Relaxed structures from a DFT study of an adlayer of atomic F on Mo(111)

They can include metastable forms and reference structures, such as a clean host or a free molecule. Learned potentials proposed many of the starting structures, and made any amorphous part.

A slab (FMo84), relaxed in rev-vdW-DF2 with the first 42 atoms held:
85
Lattice="11.7814 0 0 -5.8907 10.203 0 0 0 25" pbc="T T F"
Mo 9.257 0.486 6
Mo 1.683 1.943 6
Mo 5.891 3.401 6
Mo -1.683 4.859 6
Mo 2.525 6.316 6
Mo 6.732 7.774 6
Mo -0.841 9.231 6
Mo 6.732 0.972 6.909
Mo -0.841 2.429 6.909
Mo 3.366 3.887 6.909
Mo 7.574 5.344 6.909
Mo 0 6.802 6.909
Mo 4.208 8.26 6.909
Mo -3.366 9.717 6.909
Mo 0 0 7.818
Mo 4.208 1.458 7.818
Mo 8.415 2.915 7.818
Mo 0.842 4.373 7.818
Mo 5.049 5.83 7.818
Mo -2.525 7.288 7.818
Mo 1.683 8.745 7.818
Mo 9.257 0.486 8.727
Mo 1.683 1.943 8.727
Mo 5.891 3.401 8.727
Mo -1.683 4.859 8.727
Mo 2.525 6.316 8.727
Mo 6.732 7.774 8.727
Mo -0.841 9.231 8.727
Mo 6.732 0.972 9.636
Mo -0.841 2.429 9.636
Mo 3.366 3.887 9.636
Mo 7.574 5.344 9.636
Mo 0 6.802 9.636
Mo 4.208 8.26 9.636
Mo -3.366 9.717 9.636
Mo 0 0 10.545
Mo 4.208 1.458 10.545
Mo 8.415 2.915 10.545
Mo 0.842 4.373 10.545
Mo 5.049 5.83 10.545
Mo -2.525 7.288 10.545
Mo 1.683 8.745 10.545
Mo 9.257 0.486 11.467
Mo 1.684 1.943 11.47
Mo 5.893 3.403 11.469
Mo -1.678 4.85 11.461
Mo 2.523 6.317 11.468
Mo 6.722 7.775 11.46
Mo -0.834 9.239 11.461
Mo 6.731 0.967 12.406
Mo -0.844 2.424 12.407
Mo 3.364 3.882 12.407
Mo 7.575 5.341 12.4
Mo -0.005 6.798 12.399
Mo 4.206 8.256 12.405
Mo -3.367 9.709 12.399
Mo -2.529 7.286 13.204
Mo 4.197 1.452 13.292
Mo 8.408 2.92 13.292
Mo 0.835 4.378 13.292
Mo 5.051 5.827 13.293
Mo 1.676 8.741 13.293
Mo -5.889 10.199 13.293
Mo 9.25 0.483 14.297
Mo 1.671 1.95 14.298
Mo 5.875 3.389 14.295
Mo -1.703 4.893 14.283
Mo 2.531 6.314 14.293
Mo 6.765 7.763 14.281
Mo -0.873 9.197 14.277
Mo 6.719 0.959 15.018
Mo -0.854 2.435 15.02
Mo 3.359 3.884 15.029
Mo 7.591 5.366 15.027
Mo -0.039 6.807 15.024
Mo 4.214 8.257 15.02
Mo -3.361 9.678 15.024
Mo 4.195 1.448 15.736
Mo 8.405 2.909 15.737
Mo 0.832 4.373 15.736
Mo 5.042 5.826 15.738
Mo 1.676 8.741 15.738
Mo 5.882 10.199 15.737
Mo -2.536 7.281 15.917
F -2.538 7.287 17.808

A slab (FMo84), relaxed in rev-vdW-DF2 with the first 42 atoms held:
85
Lattice="11.7814 0 0 -5.8907 10.203 0 0 0 25" pbc="T T F"
Mo 9.257 0.486 6
Mo 1.683 1.943 6
Mo 5.891 3.401 6
Mo -1.683 4.859 6
Mo 2.525 6.316 6
Mo 6.732 7.774 6
Mo -0.841 9.231 6
Mo 6.732 0.972 6.909
Mo -0.841 2.429 6.909
Mo 3.366 3.887 6.909
Mo 7.574 5.344 6.909
Mo 0 6.802 6.909
Mo 4.208 8.26 6.909
Mo -3.366 9.717 6.909
Mo 0 0 7.818
Mo 4.208 1.458 7.818
Mo 8.415 2.915 7.818
Mo 0.842 4.373 7.818
Mo 5.049 5.83 7.818
Mo -2.525 7.288 7.818
Mo 1.683 8.745 7.818
Mo 9.257 0.486 8.727
Mo 1.683 1.943 8.727
Mo 5.891 3.401 8.727
Mo -1.683 4.859 8.727
Mo 2.525 6.316 8.727
Mo 6.732 7.774 8.727
Mo -0.841 9.231 8.727
Mo 6.732 0.972 9.636
Mo -0.841 2.429 9.636
Mo 3.366 3.887 9.636
Mo 7.574 5.344 9.636
Mo 0 6.802 9.636
Mo 4.208 8.26 9.636
Mo -3.366 9.717 9.636
Mo 0 0 10.545
Mo 4.208 1.458 10.545
Mo 8.415 2.915 10.545
Mo 0.842 4.373 10.545
Mo 5.049 5.83 10.545
Mo -2.525 7.288 10.545
Mo 1.683 8.745 10.545
Mo 9.254 0.49 11.465
Mo 1.685 1.944 11.466
Mo 5.893 3.4 11.468
Mo -1.682 4.858 11.467
Mo 2.524 6.318 11.465
Mo 6.732 7.774 11.464
Mo -0.841 9.234 11.466
Mo 6.724 0.98 12.389
Mo -0.843 2.426 12.396
Mo 3.368 3.879 12.399
Mo 7.57 5.338 12.4
Mo 0.004 6.802 12.401
Mo 4.201 8.254 12.4
Mo -3.366 9.714 12.397
Mo 4.216 1.458 13.303
Mo 8.401 2.908 13.303
Mo 0.837 4.373 13.288
Mo 5.044 5.833 13.293
Mo -2.527 7.279 13.292
Mo 1.672 8.76 13.296
Mo 5.887 10.195 13.29
Mo 9.238 0.484 14.248
Mo 1.683 1.938 14.288
Mo 5.89 3.38 14.299
Mo -1.695 4.851 14.284
Mo 2.519 6.315 14.279
Mo 6.728 7.774 14.284
Mo -0.84 9.237 14.255
Mo -0.848 2.413 15.013
Mo 3.36 3.888 15.023
Mo 7.562 5.344 15.024
Mo 0.013 6.816 15.023
Mo 4.176 8.262 15.024
Mo -3.363 9.704 15.018
Mo 6.726 0.97 15.096
Mo 11.774 0 15.736
Mo 0.834 4.367 15.736
Mo 5.04 5.829 15.741
Mo -2.535 7.28 15.739
Mo 4.127 1.469 15.762
Mo 8.455 2.971 15.761
Mo 1.674 8.749 15.791
F 7.028 0.116 17.082

A slab (F3Mo84), relaxed in rev-vdW-DF2 with the first 42 atoms held:
87
Lattice="11.7814 0 0 -5.8907 10.203 0 0 0 25" pbc="T T F"
Mo 9.257 0.486 6
Mo 1.683 1.943 6
Mo 5.891 3.401 6
Mo -1.683 4.859 6
Mo 2.525 6.316 6
Mo 6.732 7.774 6
Mo -0.841 9.231 6
Mo 6.732 0.972 6.909
Mo -0.841 2.429 6.909
Mo 3.366 3.887 6.909
Mo 7.574 5.344 6.909
Mo 0 6.802 6.909
Mo 4.208 8.26 6.909
Mo -3.366 9.717 6.909
Mo 0 0 7.818
Mo 4.208 1.458 7.818
Mo 8.415 2.915 7.818
Mo 0.842 4.373 7.818
Mo 5.049 5.83 7.818
Mo -2.525 7.288 7.818
Mo 1.683 8.745 7.818
Mo 9.257 0.486 8.727
Mo 1.683 1.943 8.727
Mo 5.891 3.401 8.727
Mo -1.683 4.859 8.727
Mo 2.525 6.316 8.727
Mo 6.732 7.774 8.727
Mo -0.841 9.231 8.727
Mo 6.732 0.972 9.636
Mo -0.841 2.429 9.636
Mo 3.366 3.887 9.636
Mo 7.574 5.344 9.636
Mo 0 6.802 9.636
Mo 4.208 8.26 9.636
Mo -3.366 9.717 9.636
Mo 0 0 10.545
Mo 4.208 1.458 10.545
Mo 8.415 2.915 10.545
Mo 0.842 4.373 10.545
Mo 5.049 5.83 10.545
Mo -2.525 7.288 10.545
Mo 1.683 8.745 10.545
Mo 9.258 0.489 11.469
Mo 1.682 1.945 11.466
Mo 5.892 3.4 11.466
Mo -1.68 4.858 11.469
Mo 2.52 6.319 11.467
Mo 6.733 7.775 11.466
Mo -0.84 9.234 11.468
Mo 6.727 0.984 12.387
Mo -0.825 2.425 12.382
Mo 3.358 3.877 12.394
Mo 7.57 5.332 12.393
Mo -0.001 6.813 12.381
Mo 4.201 8.254 12.388
Mo -3.364 9.713 12.39
Mo 11.777 0.001 13.305
Mo 4.218 1.46 13.313
Mo 8.421 2.9 13.311
Mo 0.825 4.376 13.308
Mo 5.046 5.825 13.298
Mo -2.518 7.282 13.313
Mo 1.66 8.755 13.307
Mo 9.245 0.484 14.206
Mo -1.688 4.851 14.201
Mo 2.502 6.313 14.228
Mo -0.835 9.223 14.244
Mo 1.67 1.942 14.264
Mo 5.889 3.388 14.262
Mo 6.734 7.78 14.254
Mo 3.331 3.887 15.025
Mo 7.572 5.315 15.019
Mo 4.17 8.246 15.012
Mo -3.364 9.713 15.02
Mo 6.739 1.002 15.093
Mo -0.819 2.423 15.08
Mo 0.008 6.814 15.087
Mo 5.041 5.833 15.736
Mo 4.138 1.469 15.762
Mo 8.448 2.955 15.803
Mo 0.861 4.408 15.805
Mo -2.603 7.301 15.757
Mo 1.712 8.795 15.799
Mo 5.913 10.133 15.755
F 7.086 0.148 17.088
F 10.072 2.654 17.073
F 0.284 5.954 17.083

A slab (F3Mo84), relaxed in rev-vdW-DF2 with the first 42 atoms held:
87
Lattice="11.7814 0 0 -5.8907 10.203 0 0 0 25" pbc="T T F"
Mo 9.257 0.486 6
Mo 1.683 1.943 6
Mo 5.891 3.401 6
Mo -1.683 4.859 6
Mo 2.525 6.316 6
Mo 6.732 7.774 6
Mo -0.841 9.231 6
Mo 6.732 0.972 6.909
Mo -0.841 2.429 6.909
Mo 3.366 3.887 6.909
Mo 7.574 5.344 6.909
Mo 0 6.802 6.909
Mo 4.208 8.26 6.909
Mo -3.366 9.717 6.909
Mo 0 0 7.818
Mo 4.208 1.458 7.818
Mo 8.415 2.915 7.818
Mo 0.842 4.373 7.818
Mo 5.049 5.83 7.818
Mo -2.525 7.288 7.818
Mo 1.683 8.745 7.818
Mo 9.257 0.486 8.727
Mo 1.683 1.943 8.727
Mo 5.891 3.401 8.727
Mo -1.683 4.859 8.727
Mo 2.525 6.316 8.727
Mo 6.732 7.774 8.727
Mo -0.841 9.231 8.727
Mo 6.732 0.972 9.636
Mo -0.841 2.429 9.636
Mo 3.366 3.887 9.636
Mo 7.574 5.344 9.636
Mo 0 6.802 9.636
Mo 4.208 8.26 9.636
Mo -3.366 9.717 9.636
Mo 0 0 10.545
Mo 4.208 1.458 10.545
Mo 8.415 2.915 10.545
Mo 0.842 4.373 10.545
Mo 5.049 5.83 10.545
Mo -2.525 7.288 10.545
Mo 1.683 8.745 10.545
Mo 9.258 0.487 11.466
Mo 1.685 1.944 11.464
Mo 5.89 3.402 11.469
Mo -1.687 4.861 11.469
Mo 2.522 6.321 11.465
Mo 6.737 7.77 11.469
Mo -0.842 9.229 11.468
Mo 6.726 0.968 12.39
Mo -0.838 2.423 12.393
Mo 3.363 3.881 12.392
Mo 7.565 5.332 12.382
Mo -0.014 6.817 12.385
Mo 4.211 8.262 12.388
Mo -3.347 9.701 12.384
Mo 4.192 1.448 13.31
Mo 8.408 2.917 13.307
Mo 0.827 4.392 13.304
Mo 5.049 5.821 13.309
Mo -2.527 7.283 13.321
Mo 1.674 8.736 13.308
Mo -5.873 10.201 13.299
Mo 1.677 1.936 14.221
Mo -1.695 4.869 14.21
Mo 2.519 6.313 14.221
Mo 6.741 7.763 14.211
Mo 9.245 0.484 14.252
Mo 5.886 3.409 14.267
Mo -0.857 9.217 14.277
Mo 6.72 0.968 15.019
Mo -0.824 2.426 15.018
Mo 3.323 3.881 15.023
Mo 4.222 8.273 15.011
Mo 7.561 5.325 15.083
Mo -0.025 6.817 15.09
Mo -3.357 9.688 15.09
Mo 4.242 1.5 15.758
Mo 8.426 2.838 15.757
Mo 0.833 4.377 15.784
Mo 4.974 5.838 15.755
Mo -2.563 7.248 15.823
Mo 1.722 8.804 15.76
Mo 5.887 10.199 15.781
F 0.293 5.939 17.071
F 8.136 6.003 17.089
F -4.278 9.876 17.07

A slab (F3Mo84), relaxed in rev-vdW-DF2 with the first 42 atoms held:
87
Lattice="11.7814 0 0 -5.8907 10.203 0 0 0 25" pbc="T T F"
Mo 9.257 0.486 6
Mo 1.683 1.943 6
Mo 5.891 3.401 6
Mo -1.683 4.859 6
Mo 2.525 6.316 6
Mo 6.732 7.774 6
Mo -0.841 9.231 6
Mo 6.732 0.972 6.909
Mo -0.841 2.429 6.909
Mo 3.366 3.887 6.909
Mo 7.574 5.344 6.909
Mo 0 6.802 6.909
Mo 4.208 8.26 6.909
Mo -3.366 9.717 6.909
Mo 0 0 7.818
Mo 4.208 1.458 7.818
Mo 8.415 2.915 7.818
Mo 0.842 4.373 7.818
Mo 5.049 5.83 7.818
Mo -2.525 7.288 7.818
Mo 1.683 8.745 7.818
Mo 9.257 0.486 8.727
Mo 1.683 1.943 8.727
Mo 5.891 3.401 8.727
Mo -1.683 4.859 8.727
Mo 2.525 6.316 8.727
Mo 6.732 7.774 8.727
Mo -0.841 9.231 8.727
Mo 6.732 0.972 9.636
Mo -0.841 2.429 9.636
Mo 3.366 3.887 9.636
Mo 7.574 5.344 9.636
Mo 0 6.802 9.636
Mo 4.208 8.26 9.636
Mo -3.366 9.717 9.636
Mo 0 0 10.545
Mo 4.208 1.458 10.545
Mo 8.415 2.915 10.545
Mo 0.842 4.373 10.545
Mo 5.049 5.83 10.545
Mo -2.525 7.288 10.545
Mo 1.683 8.745 10.545
Mo 9.262 0.485 11.474
Mo 1.681 1.947 11.47
Mo 5.896 3.393 11.459
Mo -1.683 4.86 11.471
Mo 2.511 6.319 11.461
Mo 6.74 7.783 11.463
Mo -0.839 9.231 11.469
Mo 6.731 0.972 12.402
Mo -0.824 2.427 12.39
Mo 3.358 3.882 12.391
Mo 7.57 5.335 12.39
Mo -0.007 6.811 12.384
Mo 4.209 8.254 12.384
Mo -3.363 9.712 12.397
Mo 5.045 5.824 13.211
Mo 11.771 0.006 13.311
Mo 4.206 1.465 13.302
Mo 8.429 2.913 13.305
Mo 0.831 4.374 13.312
Mo -2.527 7.285 13.313
Mo 1.671 8.737 13.31
Mo 9.245 0.492 14.233
Mo 5.872 3.434 14.245
Mo -1.669 4.856 14.21
Mo 2.538 6.302 14.219
Mo 6.705 7.744 14.246
Mo 1.655 1.939 14.269
Mo -0.842 9.217 14.271
Mo 6.737 0.998 15.023
Mo 3.357 3.905 15.026
Mo 7.538 5.319 15.022
Mo 4.207 8.216 15.012
Mo -3.377 9.711 15.018
Mo -0.823 2.438 15.097
Mo -0.016 6.805 15.083
Mo 4.202 1.456 15.74
Mo 8.408 2.92 15.786
Mo 0.875 4.415 15.806
Mo -2.604 7.301 15.756
Mo 1.72 8.794 15.753
Mo 5.908 10.129 15.755
Mo 5.032 5.83 15.905
F 10.037 2.612 17.065
F 0.355 5.985 17.077
F 5.015 5.813 17.795

A slab (F3Mo84), relaxed in rev-vdW-DF2 with the first 42 atoms held:
87
Lattice="11.7814 0 0 -5.8907 10.203 0 0 0 25" pbc="T T F"
Mo 9.257 0.486 6
Mo 1.683 1.943 6
Mo 5.891 3.401 6
Mo -1.683 4.859 6
Mo 2.525 6.316 6
Mo 6.732 7.774 6
Mo -0.841 9.231 6
Mo 6.732 0.972 6.909
Mo -0.841 2.429 6.909
Mo 3.366 3.887 6.909
Mo 7.574 5.344 6.909
Mo 0 6.802 6.909
Mo 4.208 8.26 6.909
Mo -3.366 9.717 6.909
Mo 0 0 7.818
Mo 4.208 1.458 7.818
Mo 8.415 2.915 7.818
Mo 0.842 4.373 7.818
Mo 5.049 5.83 7.818
Mo -2.525 7.288 7.818
Mo 1.683 8.745 7.818
Mo 9.257 0.486 8.727
Mo 1.683 1.943 8.727
Mo 5.891 3.401 8.727
Mo -1.683 4.859 8.727
Mo 2.525 6.316 8.727
Mo 6.732 7.774 8.727
Mo -0.841 9.231 8.727
Mo 6.732 0.972 9.636
Mo -0.841 2.429 9.636
Mo 3.366 3.887 9.636
Mo 7.574 5.344 9.636
Mo 0 6.802 9.636
Mo 4.208 8.26 9.636
Mo -3.366 9.717 9.636
Mo 0 0 10.545
Mo 4.208 1.458 10.545
Mo 8.415 2.915 10.545
Mo 0.842 4.373 10.545
Mo 5.049 5.83 10.545
Mo -2.525 7.288 10.545
Mo 1.683 8.745 10.545
Mo 9.254 0.49 11.468
Mo 1.684 1.944 11.47
Mo 5.894 3.404 11.471
Mo -1.681 4.85 11.462
Mo 2.525 6.319 11.469
Mo 6.721 7.774 11.461
Mo -0.834 9.239 11.462
Mo 6.732 0.984 12.385
Mo -0.852 2.425 12.399
Mo 3.368 3.88 12.396
Mo 7.567 5.352 12.377
Mo -0.001 6.801 12.391
Mo 4.204 8.252 12.4
Mo -3.369 9.709 12.391
Mo -2.539 7.272 13.225
Mo 4.213 1.448 13.31
Mo 8.395 2.931 13.311
Mo 0.836 4.37 13.296
Mo 5.068 5.832 13.318
Mo 1.67 8.755 13.3
Mo 5.893 10.196 13.303
Mo 9.241 0.485 14.233
Mo 5.892 3.384 14.244
Mo -1.716 4.886 14.229
Mo -0.866 9.201 14.216
Mo 1.684 1.948 14.263
Mo 2.537 6.311 14.257
Mo 6.772 7.751 14.264
Mo -0.877 2.422 15.016
Mo 3.368 3.881 15.024
Mo -0.018 6.806 15.014
Mo 4.181 8.261 15.024
Mo -3.356 9.677 15.019
Mo 6.748 0.982 15.082
Mo 7.608 5.381 15.11
Mo 11.771 0.005 15.737
Mo 0.837 4.377 15.732
Mo 4.127 1.468 15.756
Mo 8.432 2.957 15.806
Mo 4.977 5.844 15.762
Mo 1.667 8.747 15.784
Mo -2.506 7.339 15.927
F 6.975 0.097 17.064
F 7.823 4.479 17.082
F -2.476 7.363 17.812

A slab (F7Mo84), relaxed in rev-vdW-DF2 with the first 42 atoms held:
91
Lattice="11.7814 0 0 -5.8907 10.203 0 0 0 25" pbc="T T F"
Mo 9.257 0.486 6
Mo 1.683 1.943 6
Mo 5.891 3.401 6
Mo -1.683 4.859 6
Mo 2.525 6.316 6
Mo 6.732 7.774 6
Mo -0.841 9.231 6
Mo 6.732 0.972 6.909
Mo -0.841 2.429 6.909
Mo 3.366 3.887 6.909
Mo 7.574 5.344 6.909
Mo 0 6.802 6.909
Mo 4.208 8.26 6.909
Mo -3.366 9.717 6.909
Mo 0 0 7.818
Mo 4.208 1.458 7.818
Mo 8.415 2.915 7.818
Mo 0.842 4.373 7.818
Mo 5.049 5.83 7.818
Mo -2.525 7.288 7.818
Mo 1.683 8.745 7.818
Mo 9.257 0.486 8.727
Mo 1.683 1.943 8.727
Mo 5.891 3.401 8.727
Mo -1.683 4.859 8.727
Mo 2.525 6.316 8.727
Mo 6.732 7.774 8.727
Mo -0.841 9.231 8.727
Mo 6.732 0.972 9.636
Mo -0.841 2.429 9.636
Mo 3.366 3.887 9.636
Mo 7.574 5.344 9.636
Mo 0 6.802 9.636
Mo 4.208 8.26 9.636
Mo -3.366 9.717 9.636
Mo 0 0 10.545
Mo 4.208 1.458 10.545
Mo 8.415 2.915 10.545
Mo 0.842 4.373 10.545
Mo 5.049 5.83 10.545
Mo -2.525 7.288 10.545
Mo 1.683 8.745 10.545
Mo 9.258 0.488 11.47
Mo 1.684 1.944 11.47
Mo 5.887 3.403 11.468
Mo -1.682 4.857 11.473
Mo 2.521 6.319 11.471
Mo 6.733 7.772 11.472
Mo -0.841 9.232 11.468
Mo 6.722 0.984 12.381
Mo -0.828 2.418 12.373
Mo 3.362 3.892 12.376
Mo 7.558 5.324 12.375
Mo -0.002 6.816 12.375
Mo 4.198 8.272 12.372
Mo -3.342 9.708 12.376
Mo 4.203 1.462 13.323
Mo 8.414 2.909 13.323
Mo 0.839 4.375 13.324
Mo 5.034 5.833 13.322
Mo -2.528 7.273 13.323
Mo 1.676 8.756 13.32
Mo -5.882 10.194 13.319
Mo 9.248 0.479 14.191
Mo 1.674 1.938 14.188
Mo 5.877 3.396 14.22
Mo -1.684 4.856 14.16
Mo 2.521 6.307 14.193
Mo 6.725 7.769 14.16
Mo -0.84 9.229 14.22
Mo 6.709 0.996 15.09
Mo -0.816 2.401 15.07
Mo 3.341 3.892 15.087
Mo 7.536 5.301 15.071
Mo -0.005 6.82 15.079
Mo 4.188 8.286 15.073
Mo -3.322 9.683 15.077
Mo 4.18 1.507 15.812
Mo 8.45 2.921 15.803
Mo 0.807 4.415 15.805
Mo 5.029 5.89 15.801
Mo -2.559 7.254 15.801
Mo 1.665 8.806 15.805
Mo -5.845 10.195 15.8
F 7.069 0.158 17.095
F 10.078 2.667 17.064
F 3.644 3.049 17.096
F 0.268 5.965 17.082
F 8.128 6.024 17.06
F 4.535 7.453 17.079
F -4.232 9.9 17.07

A slab (F7Mo84), relaxed in rev-vdW-DF2 with the first 42 atoms held:
91
Lattice="11.7814 0 0 -5.8907 10.203 0 0 0 25" pbc="T T F"
Mo 9.257 0.486 6
Mo 1.683 1.943 6
Mo 5.891 3.401 6
Mo -1.683 4.859 6
Mo 2.525 6.316 6
Mo 6.732 7.774 6
Mo -0.841 9.231 6
Mo 6.732 0.972 6.909
Mo -0.841 2.429 6.909
Mo 3.366 3.887 6.909
Mo 7.574 5.344 6.909
Mo 0 6.802 6.909
Mo 4.208 8.26 6.909
Mo -3.366 9.717 6.909
Mo 0 0 7.818
Mo 4.208 1.458 7.818
Mo 8.415 2.915 7.818
Mo 0.842 4.373 7.818
Mo 5.049 5.83 7.818
Mo -2.525 7.288 7.818
Mo 1.683 8.745 7.818
Mo 9.257 0.486 8.727
Mo 1.683 1.943 8.727
Mo 5.891 3.401 8.727
Mo -1.683 4.859 8.727
Mo 2.525 6.316 8.727
Mo 6.732 7.774 8.727
Mo -0.841 9.231 8.727
Mo 6.732 0.972 9.636
Mo -0.841 2.429 9.636
Mo 3.366 3.887 9.636
Mo 7.574 5.344 9.636
Mo 0 6.802 9.636
Mo 4.208 8.26 9.636
Mo -3.366 9.717 9.636
Mo 0 0 10.545
Mo 4.208 1.458 10.545
Mo 8.415 2.915 10.545
Mo 0.842 4.373 10.545
Mo 5.049 5.83 10.545
Mo -2.525 7.288 10.545
Mo 1.683 8.745 10.545
Mo 9.256 0.483 11.471
Mo 1.683 1.942 11.476
Mo 5.889 3.397 11.47
Mo -1.677 4.849 11.461
Mo 2.521 6.317 11.473
Mo 6.718 7.777 11.461
Mo -0.836 9.238 11.466
Mo 6.726 0.953 12.381
Mo -0.852 2.449 12.382
Mo 3.388 3.877 12.374
Mo 7.578 5.334 12.393
Mo -0.016 6.786 12.37
Mo 4.206 8.275 12.376
Mo -3.378 9.697 12.365
Mo -2.527 7.289 13.244
Mo 0.002 0.003 13.323
Mo 4.201 1.436 13.327
Mo 8.413 2.903 13.318
Mo 0.843 4.378 13.322
Mo 5.039 5.836 13.315
Mo 1.67 8.736 13.328
Mo 9.26 0.474 14.194
Mo 1.675 1.946 14.16
Mo 5.878 3.382 14.201
Mo -1.697 4.888 14.234
Mo 2.516 6.318 14.158
Mo 6.76 7.767 14.205
Mo -0.863 9.208 14.2
Mo 7.568 5.335 15.028
Mo 6.726 0.945 15.087
Mo -0.849 2.479 15.079
Mo 3.413 3.873 15.07
Mo -0.048 6.786 15.09
Mo 4.207 8.29 15.072
Mo -3.387 9.658 15.086
Mo -0.023 0.045 15.802
Mo 4.143 1.413 15.799
Mo 8.36 2.911 15.796
Mo 0.87 4.37 15.801
Mo 5.052 5.856 15.786
Mo 1.65 8.695 15.805
Mo -2.583 7.235 15.919
F 3.003 0.236 17.063
F -0.569 1.596 17.066
F 7.291 1.663 17.073
F 2.489 4.029 17.05
F 0.633 7.409 17.066
F 4.485 7.404 17.054
F -2.6 7.184 17.799

A slab (F7Mo84), relaxed in rev-vdW-DF2 with the first 42 atoms held:
91
Lattice="11.7814 0 0 -5.8907 10.203 0 0 0 25" pbc="T T F"
Mo 9.257 0.486 6
Mo 1.683 1.943 6
Mo 5.891 3.401 6
Mo -1.683 4.859 6
Mo 2.525 6.316 6
Mo 6.732 7.774 6
Mo -0.841 9.231 6
Mo 6.732 0.972 6.909
Mo -0.841 2.429 6.909
Mo 3.366 3.887 6.909
Mo 7.574 5.344 6.909
Mo 0 6.802 6.909
Mo 4.208 8.26 6.909
Mo -3.366 9.717 6.909
Mo 0 0 7.818
Mo 4.208 1.458 7.818
Mo 8.415 2.915 7.818
Mo 0.842 4.373 7.818
Mo 5.049 5.83 7.818
Mo -2.525 7.288 7.818
Mo 1.683 8.745 7.818
Mo 9.257 0.486 8.727
Mo 1.683 1.943 8.727
Mo 5.891 3.401 8.727
Mo -1.683 4.859 8.727
Mo 2.525 6.316 8.727
Mo 6.732 7.774 8.727
Mo -0.841 9.231 8.727
Mo 6.732 0.972 9.636
Mo -0.841 2.429 9.636
Mo 3.366 3.887 9.636
Mo 7.574 5.344 9.636
Mo 0 6.802 9.636
Mo 4.208 8.26 9.636
Mo -3.366 9.717 9.636
Mo 0 0 10.545
Mo 4.208 1.458 10.545
Mo 8.415 2.915 10.545
Mo 0.842 4.373 10.545
Mo 5.049 5.83 10.545
Mo -2.525 7.288 10.545
Mo 1.683 8.745 10.545
Mo 9.262 0.494 11.463
Mo 1.683 1.942 11.476
Mo 5.885 3.397 11.472
Mo -1.677 4.856 11.473
Mo 2.529 6.307 11.462
Mo 6.73 7.779 11.472
Mo -0.853 9.232 11.46
Mo 6.719 0.946 12.373
Mo -0.856 2.412 12.379
Mo 3.36 3.902 12.378
Mo 7.576 5.339 12.387
Mo 0.025 6.796 12.373
Mo 4.195 8.278 12.373
Mo -3.347 9.708 12.377
Mo 4.204 1.452 13.329
Mo 8.401 2.892 13.312
Mo 0.841 4.371 13.329
Mo 5.033 5.845 13.31
Mo -2.507 7.288 13.311
Mo 1.677 8.742 13.253
Mo 5.885 10.199 13.328
Mo 9.224 0.455 14.225
Mo 1.678 1.941 14.165
Mo 5.878 3.393 14.173
Mo -1.682 4.851 14.171
Mo 2.509 6.351 14.227
Mo 6.727 7.778 14.174
Mo -0.811 9.217 14.23
Mo 7.569 5.34 15.006
Mo 6.703 0.926 15.095
Mo -0.878 2.413 15.075
Mo 3.369 3.915 15.077
Mo 0.038 6.797 15.094
Mo 4.179 8.294 15.092
Mo -3.35 9.689 15.076
Mo 4.18 1.482 15.806
Mo 8.345 2.915 15.782
Mo 0.817 4.34 15.805
Mo 5.077 5.877 15.782
Mo -2.506 7.226 15.784
Mo -5.865 10.201 15.807
Mo 1.673 8.739 15.93
F 7.214 1.731 17.056
F 3.604 3.03 17.061
F -0.235 3.064 17.059
F -0.921 6.834 17.057
F 4.622 7.449 17.055
F -4.233 9.939 17.06
F 1.677 8.737 17.805

A slab (F7Mo84), relaxed in rev-vdW-DF2 with the first 42 atoms held:
91
Lattice="11.7814 0 0 -5.8907 10.203 0 0 0 25" pbc="T T F"
Mo 9.257 0.486 6
Mo 1.683 1.943 6
Mo 5.891 3.401 6
Mo -1.683 4.859 6
Mo 2.525 6.316 6
Mo 6.732 7.774 6
Mo -0.841 9.231 6
Mo 6.732 0.972 6.909
Mo -0.841 2.429 6.909
Mo 3.366 3.887 6.909
Mo 7.574 5.344 6.909
Mo 0 6.802 6.909
Mo 4.208 8.26 6.909
Mo -3.366 9.717 6.909
Mo 0 0 7.818
Mo 4.208 1.458 7.818
Mo 8.415 2.915 7.818
Mo 0.842 4.373 7.818
Mo 5.049 5.83 7.818
Mo -2.525 7.288 7.818
Mo 1.683 8.745 7.818
Mo 9.257 0.486 8.727
Mo 1.683 1.943 8.727
Mo 5.891 3.401 8.727
Mo -1.683 4.859 8.727
Mo 2.525 6.316 8.727
Mo 6.732 7.774 8.727
Mo -0.841 9.231 8.727
Mo 6.732 0.972 9.636
Mo -0.841 2.429 9.636
Mo 3.366 3.887 9.636
Mo 7.574 5.344 9.636
Mo 0 6.802 9.636
Mo 4.208 8.26 9.636
Mo -3.366 9.717 9.636
Mo 0 0 10.545
Mo 4.208 1.458 10.545
Mo 8.415 2.915 10.545
Mo 0.842 4.373 10.545
Mo 5.049 5.83 10.545
Mo -2.525 7.288 10.545
Mo 1.683 8.745 10.545
Mo 9.256 0.483 11.469
Mo 1.683 1.941 11.475
Mo 5.885 3.4 11.472
Mo -1.679 4.845 11.463
Mo 2.521 6.317 11.472
Mo 6.722 7.779 11.464
Mo -0.836 9.239 11.462
Mo 6.721 0.945 12.384
Mo -0.86 2.416 12.378
Mo 3.363 3.899 12.374
Mo 7.579 5.336 12.385
Mo -0.003 6.787 12.369
Mo 4.199 8.282 12.382
Mo -3.347 9.708 12.367
Mo -2.514 7.286 13.245
Mo 4.199 1.453 13.33
Mo 8.402 2.895 13.313
Mo 0.832 4.37 13.324
Mo 5.04 5.845 13.312
Mo 1.668 8.737 13.328
Mo -5.881 10.198 13.325
Mo 9.246 0.482 14.222
Mo 1.672 1.948 14.157
Mo 5.876 3.383 14.175
Mo -1.689 4.886 14.204
Mo 2.524 6.312 14.189
Mo 6.76 7.771 14.18
Mo -0.863 9.196 14.222
Mo 7.575 5.338 15.015
Mo 6.7 0.937 15.092
Mo -0.871 2.412 15.075
Mo 3.373 3.924 15.073
Mo -0.022 6.771 15.097
Mo 4.203 8.309 15.078
Mo -3.336 9.672 15.084
Mo 0.031 0.003 15.806
Mo 4.161 1.476 15.804
Mo 8.343 2.91 15.787
Mo 0.798 4.329 15.803
Mo 5.061 5.871 15.783
Mo 1.645 8.699 15.812
Mo -2.567 7.233 15.911
F 7.254 1.684 17.071
F 3.58 3.031 17.054
F -0.268 3.074 17.071
F 0.625 7.427 17.078
F 4.521 7.423 17.057
F -4.226 9.992 17.051
F -2.562 7.21 17.79
